Relaxed structures: Fm-3m CaF2(110) on F-43m ZnS(110)

1 cell of CaF2(110) on 1 of ZnS(110), with [1-10] along [1-10]; the film is strained by −1.0% and −1.0% in the plane and +1.0% along its normal. The learned potential PET-MAD placed the film on the substrate, for up to three pairs of terminations. DFT then relaxed up to 6 Å on each side of the interface, with the rest of the substrate held and the rest of the film rigid, and the same atoms of each slab alone.

The strained slab of Fm-3m CaF2(110) alone (10 Ca and 20 F atoms), relaxed in r2SCAN+rVV10:
30
Lattice="3.7975 0 0 0 5.3705 0 0 0 30.72" pbc="T T F"
F 0.003 1.904 6.642
F 0.003 4.487 6.643
Ca 1.901 3.195 6.807
Ca 0.002 0.51 8.514
F 1.901 1.855 8.61
F 1.901 4.537 8.61
F 0.002 1.844 10.512
Ca 1.901 3.196 10.544
F 0.002 4.548 10.513
Ca 0.001 0.511 12.453
F 1.9 1.862 12.453
F 1.9 4.53 12.453
F 0.002 1.845 14.391
Ca 1.9 3.196 14.391
F 0.001 4.547 14.391
Ca 0.001 0.511 16.329
F 1.9 1.862 16.329
F 1.9 4.53 16.329
F 0.002 1.845 18.267
Ca 1.9 3.196 18.267
F 0.001 4.547 18.267
Ca 0.002 0.51 20.184
F 1.901 1.863 20.215
F 1.901 4.527 20.216
F 0.004 1.851 22.12
F 0.003 4.539 22.121
Ca 1.901 3.195 22.22
Ca 0.004 0.508 23.918
F 1.904 1.795 24.097
F 1.903 4.591 24.104
